Relaxed crystal structures

LiNiF4 (C2), relaxed in r2SCAN+U:
{"group": "C2", "cell": {"a": 4.91, "b": 8.665, "c": 8.79, "beta": 90.01}, "sites": [["Li", "2a", 0, 0, 0], ["Li", "4c", 0.0062, 0.6696, 0.2447], ["Ni", "2a", 0, 0.3313, 0], ["Ni", "2b", 0, 0.3168, 0.5], ["Ni", "2b", 0, 0.988, 0.5], ["F", "4c", 0.1473, 0.1822, 0.1128], ["F", "4c", 0.1516, 0.4781, 0.114], ["F", "4c", 0.161, 0.1478, 0.6209], ["F", "4c", 0.162, 0.8297, 0.6219], ["F", "4c", 0.1989, 0.486, 0.6142], ["F", "4c", 0.2004, 0.834, 0.1139]]}

Cs2NaNiF6 (C2/m), relaxed in r2SCAN+U:
{"group": "C2/m", "cell": {"a": 10.731, "b": 6.224, "c": 10.601, "beta": 109.01}, "sites": [["Cs", "4i", 0.1262, 0, 0.3844], ["Cs", "4i", 0.2823, 0, 0.848], ["Na", "4i", 0.4007, 0, 0.2124], ["Ni", "2a", 0, 0, 0], ["Ni", "2d", 0, 0.5, 0.5], ["F", "4i", 0.1825, 0, 0.1057], ["F", "4i", 0.4012, 0, 0.6078], ["F", "8j", 0.037, 0.2207, 0.8909], ["F", "8j", 0.1106, 0.2861, 0.615]]}

Cs3Na2Ni2F12 (Cm), relaxed in r2SCAN+U:
{"group": "Cm", "cell": {"a": 10.561, "b": 6.214, "c": 10.632, "beta": 110.44}, "sites": [["Cs", "2a", 0, 0, 0], ["Cs", "2a", 0.1576, 0, 0.4472], ["Cs", "2a", 0.5684, 0, 0.6858], ["Na", "2a", 0.6827, 0, 0.0438], ["Na", "2a", 0.8814, 0, 0.631], ["Ni", "2a", 0.2792, 0, 0.8328], ["Ni", "2a", 0.7822, 0, 0.336], ["F", "2a", 0.1061, 0, 0.7197], ["F", "2a", 0.4522, 0, 0.9414], ["F", "2a", 0.6831, 0, 0.4423], ["F", "2a", 0.8816, 0, 0.2316], ["F", "4b", 0.1781, 0.3008, 0.2301], ["F", "4b", 0.2321, 0.2269, 0.9323], ["F", "4b", 0.3232, 0.2209, 0.7246], ["F", "4b", 0.3877, 0.3007, 0.4443]]}

Cs3Na2Ni2F12 (Cm), relaxed in r2SCAN+U:
{"group": "Cm", "cell": {"a": 10.497, "b": 6.062, "c": 10.544, "beta": 109.57}, "sites": [["Cs", "2a", 0, 0, 0], ["Cs", "2a", 0.2455, 0, 0.7416], ["Cs", "2a", 0.4954, 0, 0.4945], ["Na", "2a", 0.1326, 0, 0.3731], ["Na", "2a", 0.6182, 0, 0.8711], ["Ni", "2a", 0.3738, 0, 0.1218], ["Ni", "2a", 0.8707, 0, 0.6232], ["F", "2a", 0.2688, 0, 0.2236], ["F", "2a", 0.478, 0, 0.0168], ["F", "2a", 0.7673, 0, 0.7311], ["F", "2a", 0.9751, 0, 0.5197], ["F", "4b", 0.2583, 0.2714, 0.5142], ["F", "4b", 0.2689, 0.2092, 0.016], ["F", "4b", 0.4772, 0.2081, 0.2245], ["F", "4b", 0.4873, 0.2739, 0.7398]]}

Mg2Ni3F12 (R-3), relaxed in r2SCAN+U:
{"group": "R-3", "cell": {"a": 4.957, "c": 26.445}, "sites": [["Mg", "6c", 0, 0, 0.4141], ["Ni", "3a", 0, 0, 0], ["Ni", "6c", 0, 0, 0.1658], ["F", "18f", 0.0249, 0.3068, 0.0383], ["F", "18f", 0.0013, 0.6612, 0.1248]]}

Ca2Ni3F12 (R3), relaxed in r2SCAN+U:
{"group": "R3", "cell": {"a": 5.298, "c": 26.846}, "sites": [["Ca", "3a", 0, 0, 0.4159], ["Ca", "3a", 0, 0, 0.851], ["Ni", "3a", 0, 0, -0.0065], ["Ni", "3a", 0, 0, 0.1667], ["Ni", "3a", 0, 0, 0.5876], ["F", "9b", 0.0329, 0.2899, 0.0308], ["F", "9b", -0.027, 0.6682, 0.1283], ["F", "9b", 0.664, 0.7325, 0.2108], ["F", "9b", 0.6297, 0.0397, 0.2879]]}
